Relaxed structures: amorphous Hf55Ta27Si18 oxide

A learned potential made each cell by melting and quenching, and DFT then relaxed it at 0 K.

A cell of the glass, with its volume free (Hf17O66Si6Ta8), relaxed in r2SCAN+rVV10:
97
Lattice="10.9192 0 0 0 10.9192 0 0 0 10.9192" pbc="T T T"
O 9.857 6.347 0.05
Ta 6.165 9.078 0.226
Hf 2.237 2.436 0.371
O 10.3 8.924 0.374
O 4.995 7.262 0.527
Hf 1.152 10.2 0.513
O 2.901 0.149 0.789
O 5.77 1.603 0.978
Hf 8.174 6.032 0.963
O 7.76 9.912 1.047
Si 9.779 3.264 1.073
O 4.339 4.245 1.184
O 8.836 1.93 1.377
O 0.364 2.992 1.628
O 5.057 9.716 1.582
O 9.11 4.499 1.845
Ta 4.457 6.018 1.794
O 2.605 6.42 1.848
O 10.893 0.113 1.928
Hf 4.382 0.588 2.213
O 6.483 5.595 2.214
O 1.283 8.756 2.156
Hf 9.46 9.383 2.243
O 2.597 1.983 2.398
O 8.667 7.368 2.458
Si 1.597 7.297 2.747
O 7.146 3.138 2.833
Hf 0.682 1.7 3.2
O 0.369 6.316 3.204
Si 6.788 4.561 3.424
O 8.64 10.799 3.371
O 6.17 0.765 3.467
Ta 8.006 1.608 3.596
O 4.637 6.693 3.557
O 10.047 8.65 4.081
O 3.9 0.307 4.181
O 9.766 2.297 4.194
Hf 9.525 6.601 4.19
O 1.132 0.069 4.296
O 5.451 4.33 4.316
O 2.104 7.601 4.33
O 7.885 5.257 4.405
O 3.01 5.106 4.705
Si 4.543 5.626 4.797
Hf 0.876 9.164 5.042
O 1.264 2.489 5.105
O 10.75 4.896 5.239
Ta 5.567 0.698 5.372
O 7.326 1.818 5.38
Ta 1.425 5.907 5.457
Hf 2.513 0.994 5.652
O 5.527 9.842 5.946
O 8.643 7.004 6.032
O 0.243 7.372 6.04
O 4.256 1.803 6.139
Hf 10.381 3.028 6.139
O 5.308 6.191 6.075
O 2.531 9.769 6.086
Hf 7.144 5.374 6.509
O 8.719 3.965 6.746
O 10.677 9.749 6.74
O 9.493 1.476 7.124
O 2.095 5.484 7.088
Ta 9.466 8.345 7.184
O 6.335 0.822 7.375
O 6.281 3.833 7.397
O 1.658 0.732 7.462
O 7.914 9.26 7.543
Hf 7.566 2.377 7.61
Hf 5.994 9.857 7.918
Ta 2.414 9.736 8.012
O 2.567 7.889 8.133
O 0.257 2.968 8.177
O 7.13 6.413 8.192
O 4.042 10.356 8.464
Hf 10.871 0.866 8.611
O 0.183 5.527 8.757
O 10.01 7.929 8.88
Hf 2.168 6.127 9.028
O 4.191 5.671 9.336
O 5.49 8.349 9.291
Si 0.191 4.073 9.403
O 1.024 10.002 9.351
Ta 5.887 6.447 9.569
O 9.232 0.415 9.665
O 7.136 2.362 9.651
O 6.396 10.543 9.926
O 3.802 2.465 10.094
O 1.619 4.133 10.23
O 0.862 1.306 10.434
O 9.884 3.552 10.376
O 1.313 7.407 10.381
Si 10.626 7.597 10.364
O 6.674 4.997 10.613
Hf 5.474 3.157 10.708
O 7.322 7.539 10.792
Hf 7.797 0.842 10.856

A cell of the glass, with its volume free (Hf17O66Si6Ta8), relaxed in r2SCAN+rVV10:
97
Lattice="10.8137 0 0 0 10.8137 0 0 0 10.8137" pbc="T T T"
O 6.487 1.716 0.021
O 0.493 4.315 0.146
Hf 4.767 5.999 0.141
Si 2.841 10.57 0.106
O 6.846 10.061 0.17
O 10.665 7.137 0.68
O 5.249 7.897 0.739
O 3.841 2.842 0.817
O 8.526 3.331 0.784
Ta 8.706 10.091 1.03
Hf 1.477 5.886 1.072
O 10.529 10.438 1.182
O 5.645 4.959 1.573
Si 6.534 1.319 1.651
O 8.386 6.128 1.79
O 2.711 10.606 1.764
O 3.254 6.533 1.892
O 8.011 0.735 2.012
O 5.368 0.316 2.055
Hf 7.622 4.377 2.196
O 8.574 8.75 2.318
O 2.274 4.191 2.367
O 6.272 2.709 2.468
Hf 4.276 3.525 2.62
O 0.249 5.632 2.632
Ta 9.762 7.213 2.593
O 0.786 1.76 2.765
Hf 0.879 10.47 2.878
O 0.299 8.515 2.992
Ta 0.582 3.556 3.096
O 9.477 3.729 3.218
Hf 4.104 0.082 3.524
Si 3.525 6.567 3.529
O 3.967 2.027 3.914
O 4.538 5.277 3.936
O 4.251 7.966 3.872
O 7.475 4.646 4.211
O 2.357 10.09 4.266
O 9.226 6.767 4.415
O 2.239 6.357 4.455
O 10.75 0.128 4.707
O 5.432 10.016 4.724
O 0.641 3.931 4.906
O 6.432 7.3 5.046
Si 5.288 8.455 5.07
O 7.652 1.161 5.204
Hf 9.36 4.466 5.218
Hf 6.073 5.353 5.384
O 8.793 9.376 5.78
Ta 9.22 0.407 5.863
O 5.68 3.318 5.974
O 0.596 8.367 5.999
O 9.338 2.704 6.121
O 2.976 3.929 6.113
Ta 9.74 7.706 6.06
Hf 1.732 5.45 6.164
Hf 1.594 10.243 6.176
O 10.467 5.815 6.326
O 3.004 0.795 6.357
O 4.619 8.349 6.556
Hf 3.978 2.42 6.684
O 7.741 4.771 6.662
Hf 7.377 2.507 6.769
O 0.031 0.314 7.238
O 5.606 6.004 7.34
O 2.988 6.486 7.299
O 8.285 0.762 7.627
Si 4.399 7.148 7.618
O 9.145 7.591 7.87
O 2.192 9.314 7.882
O 5.744 1.716 8.106
O 1.178 4.639 8.098
O 3.199 2.754 8.647
Hf 7.015 5.122 8.636
O 6.427 9.45 8.566
O 7.927 3.266 8.738
Hf 7.037 0.403 9.182
O 1.035 7.085 9.249
O 4.62 7.494 9.188
Si 1.607 8.631 9.195
Hf 10.744 0.468 9.254
O 0.164 2.506 9.257
O 0.044 9.231 9.405
Ta 1.779 3.762 9.487
O 9.111 5.555 9.487
O 5.436 4.337 9.609
Ta 9.907 7.345 9.641
Hf 4.739 2.33 10.001
Hf 9.476 3.646 10.012
O 8.93 0.471 10.097
O 6.775 6.473 10.069
Ta 6.376 8.37 10.148
O 1.635 0.615 10.231
O 4.186 0.361 10.251
O 2.854 5.184 10.407
O 8.529 8.424 10.441
O 2.501 8.99 10.508

A cell of the glass, with its volume free (Hf18O71Si5Ta10), relaxed in r2SCAN+rVV10:
104
Lattice="11.0299 0 0 0 11.0299 0 0 0 11.0299" pbc="T T T"
O 10.867 0.535 0.07
O 4.818 2.605 0.139
O 6.721 4.87 0.082
Ta 1.645 0.718 0.178
O 4.212 5.867 0.156
O 7.231 7.898 0.198
O 8.321 1.216 0.375
O 2.949 10.278 0.497
O 6.439 10.433 0.64
O 1.176 2.587 0.734
Si 6.009 8.853 0.722
Hf 10.06 2.382 0.873
Ta 5.01 4.314 0.873
Ta 1.601 4.492 0.902
O 1.268 6.471 0.988
O 8.723 6.353 1.223
Si 7.709 0.09 1.358
O 10.783 4.356 1.49
Hf 9.575 8.221 1.609
O 8.485 3.381 1.815
O 3.159 4.13 1.78
O 8.729 9.958 1.838
O 1.585 0.439 2.159
O 2.953 8.117 2.338
O 5.686 8.616 2.304
Si 1.583 7.309 2.4
O 0.36 8.391 2.388
O 4.539 0.457 2.541
O 5.654 4.333 2.585
Hf 3.077 10.067 2.621
O 7.237 0.937 2.741
O 9.932 1.444 2.669
Hf 9.291 5.073 2.68
O 9.568 6.947 3.528
Ta 8.316 2.481 3.597
O 1.712 6.134 3.556
Hf 0.3 0.406 3.868
O 10.199 3.742 3.946
Ta 5.51 0.828 4.048
O 7.9 4.348 4.06
O 7.011 6.624 4.086
O 1.826 10.144 4.253
Hf 5.882 8.395 4.402
O 6.392 2.506 4.481
Hf 5.886 4.874 4.471
O 4.237 9.628 4.497
O 4.469 6.469 4.555
O 7.961 8.812 4.566
Si 8.46 7.27 4.667
O 10.092 10.272 4.758
O 6.476 10.594 5.037
O 4.022 1.349 5.136
O 9.006 1.636 5.108
O 0.777 1.703 5.245
O 4.037 4.034 5.27
Ta 2.735 5.979 5.284
Hf 10.884 3.322 5.716
O 2.112 7.666 5.702
Hf 8.458 10.694 5.724
O 1.444 4.592 5.897
Hf 2.825 9.474 5.944
Si 4.018 2.637 6.115
O 8.773 6.699 6.12
O 6.021 7.856 6.343
O 6.49 4.837 6.438
O 9.213 3.656 6.865
O 1.875 10.951 6.856
O 5.302 2.488 7.123
O 2.831 2.499 7.221
O 8.858 9.46 7.171
O 7.959 1.126 7.327
O 3.219 5.898 7.307
Hf 7.124 6.578 7.312
Hf 7.252 3.146 7.388
O 3.684 9.096 7.782
O 0.471 3.003 7.858
Hf 2.116 4.326 8.043
Ta 1.231 1.07 8.119
O 0.445 5.627 8.194
O 10.477 0.571 8.339
O 0.205 8.335 8.446
O 7.925 4.849 8.646
Hf 9.95 4.357 8.667
O 8.384 7.415 8.812
Ta 9.499 8.939 8.82
O 4.007 4.223 9.025
O 6.056 6.567 9.092
Hf 4.683 2.215 9.221
O 6.774 2.347 9.195
O 4.435 0.224 9.268
Hf 8.611 1.074 9.278
Hf 4.126 6.34 9.278
O 1.722 10.611 9.456
O 2.305 1.91 9.624
Ta 3.502 9.641 9.583
O 2.561 7.647 9.71
Hf 0.646 6.946 9.822
O 8.542 10.227 9.799
O 9.672 2.785 9.893
O 1.693 4.845 10.085
O 9.785 5.702 10.163
Ta 7.847 6.197 10.423
O 4.847 8.669 10.597
O 10.253 8.215 10.764

A cell of the glass, with its volume free (Hf18O68Si6Ta8), relaxed in r2SCAN+rVV10:
100
Lattice="10.9759 0 0 0 10.9759 0 0 0 10.9759" pbc="T T T"
O 5.841 5.959 0.018
O 1.498 9.099 0.056
O 0.243 5.003 0.211
O 8.817 6.835 0.258
O 6.105 8.353 0.339
O 2.537 3.71 0.62
O 9.707 9.557 0.565
Hf 0.812 1.201 1.076
Hf 3.969 2.277 1.135
O 3.543 9.782 1.14
Si 1.206 4.313 1.274
Hf 5.525 10.101 1.323
O 7.446 10.733 1.296
O 5.995 2.949 1.374
Hf 7.098 6.857 1.43
O 7.553 4.809 1.472
Si 8.667 9.832 1.779
O 0.306 3.026 1.912
Hf 2.019 8.787 2.039
O 0.607 7.322 2.067
O 0.716 10.503 2.119
O 2.436 1.54 2.31
Si 7.155 3.527 2.423
O 8.425 2.555 2.548
O 8.061 8.453 2.488
O 5.039 0.849 2.566
O 1.535 4.948 2.749
O 3.459 7.592 2.813
O 3.932 3.41 2.958
O 6.173 6.686 3.09
O 9.327 10.388 3.182
O 5.422 9.405 3.33
O 9.817 5.086 3.521
Ta 0.182 6.422 3.648
Hf 2.043 2.994 3.662
Hf 9.89 3.08 3.795
O 6.629 4.009 3.843
O 0.405 1.533 3.938
O 1.661 9.236 4.021
Ta 4.736 7.359 4.139
Hf 0.166 10.596 4.149
Ta 5.376 0.149 4.291
O 10.107 7.905 4.283
Hf 8.4 8.964 4.61
Hf 4.889 3.715 4.706
O 4.31 5.63 4.65
O 1.528 6.66 4.936
O 0.64 3.737 5.029
O 7.176 10.644 4.963
O 5.938 1.844 5.174
O 3.116 2.598 5.31
O 6.626 7.954 5.347
O 3.869 10.955 5.331
O 9.113 2.368 5.393
O 3.879 8.127 5.744
O 9.689 10.328 5.706
Hf 1.958 8.375 5.815
O 1.352 10.459 6.169
Hf 7.672 1.274 6.272
O 10.59 5.542 6.502
O 7.346 5.652 6.504
O 8.756 7.786 6.475
Hf 2.838 1.054 6.727
O 5.118 4.348 6.711
Si 7.192 7.248 6.697
Ta 0.524 3.814 6.95
O 0.934 1.827 7.148
Si 10.091 6.953 7.126
O 0.347 8.014 7.108
O 7.434 3.065 7.315
Si 6.655 4.44 7.292
Hf 10.707 10.78 7.459
O 6.537 0.425 7.706
O 2.103 4.388 7.708
O 4.09 2.335 7.776
O 9.224 1.166 7.893
O 6.457 7.609 8.098
O 3.628 0.053 8.341
O 9.265 6.42 8.438
O 10.327 3.639 8.461
Hf 3.986 4.261 8.475
O 9.638 9.533 8.64
O 6.205 4.824 8.8
Hf 5.342 1.25 8.962
O 1.014 10.304 9.026
O 3.935 6.174 9.101
Ta 9.095 2.386 9.365
Ta 5.305 7.328 9.622
O 4.171 8.753 9.605
O 7.22 2.141 9.844
O 0.165 7.235 9.829
O 4.7 3.165 10.126
O 8.609 4.217 10.139
Ta 10.781 9.033 10.05
Hf 2.93 10.286 10.12
Ta 9.829 5.803 10.155
O 10.211 1.599 10.614
Hf 6.598 4.034 10.679
O 4.884 0.48 10.804
O 2.327 1.138 10.821

A cell of the glass, with its volume free (Hf17O66Si6Ta8), relaxed in r2SCAN+rVV10:
97
Lattice="10.6314 0 0 0 10.6314 0 0 0 10.6314" pbc="T T T"
O 7.628 10.121 0.009
O 1.801 2.795 0.129
O 5.172 7.179 0.374
Hf 9.264 0.705 0.537
O 7.482 2.058 0.494
O 2.89 5.288 0.519
O 0.559 7.866 0.543
Hf 5.932 0.631 0.584
Ta 2.425 0.673 0.927
O 6.672 4.866 1.076
O 0.338 4.962 1.122
O 4.156 1.553 1.334
O 10.05 2.523 1.315
Ta 4.685 5.608 1.255
O 0.563 0.354 1.38
Ta 10.368 6.73 1.566
O 8.437 6.9 1.581
Hf 2.108 3.957 1.878
O 2.842 9.768 1.869
Si 7.508 5.722 2.232
O 4.141 4.015 2.356
O 9.105 0.328 2.552
O 6.218 0.693 2.57
O 1.935 1.954 2.584
O 3.656 6.776 2.661
O 6.113 6.274 2.906
O 8.467 4.93 3.202
O 0.708 7.17 3.159
Hf 2.476 8.389 3.246
Ta 0.314 1.061 3.334
Hf 4.933 2.263 3.255
O 6.743 2.937 3.681
O 1.685 4.657 3.66
O 0.908 9.91 3.793
Hf 7.781 1.13 3.902
O 9.623 2.43 3.859
O 4.231 8.768 4.207
O 8.867 7.857 4.405
Hf 5.003 6.897 4.473
O 3.763 3.26 4.707
O 4.495 0.988 4.767
Hf 8.647 3.804 4.876
Si 2.73 4.518 4.868
O 6.934 10.316 4.973
O 1.378 1.393 5.086
Hf 0.04 7.132 5.135
O 10.049 5.237 5.248
O 3.421 5.916 5.221
O 9.421 0.185 5.28
O 1.921 8.23 5.322
O 6.427 8.164 5.568
Ta 8.315 9.061 5.727
O 7.754 2.145 5.752
Hf 5.012 9.933 5.757
O 6.1 5.674 5.881
Hf 1.055 10.089 5.94
O 1.994 3.823 6.136
Ta 3.108 1.994 6.245
O 10.174 8.689 6.326
O 3.041 0.019 6.491
O 9.979 2.971 6.47
O 4.511 7.825 6.725
O 0.968 6.452 6.859
O 4.899 2.519 6.965
Hf 0.321 4.586 7.081
Hf 8.997 1.439 7.211
Ta 6.222 6.925 7.24
O 7.994 7.66 7.272
O 5.705 0.107 7.484
Hf 2.673 7.36 7.479
O 0.314 0.516 7.603
O 9.137 5.212 7.64
O 8.283 10.141 7.561
O 1.432 8.975 7.943
Si 5.806 1.636 7.959
O 2.668 2.403 8.047
O 3.268 5.52 8.099
O 7.31 2.338 8.239
O 6.836 5.557 8.706
Si 0.802 10.16 8.839
O 6.178 8.254 8.933
O 0.898 4.395 9.038
Si 8.47 5.71 8.971
Hf 8.226 8.893 9.12
O 3.49 7.981 9.188
Hf 3.026 4.009 9.266
O 9.735 1.958 9.408
O 5.361 1.843 9.551
O 8.949 7.085 9.635
O 10.043 9.896 9.711
O 1.958 0.148 9.804
Si 4.839 8.347 9.917
Hf 6.74 3.541 9.992
O 8.733 4.455 10.057
O 4.865 4.274 10.226
Ta 10.447 3.422 10.375
O 4.798 9.785 10.611
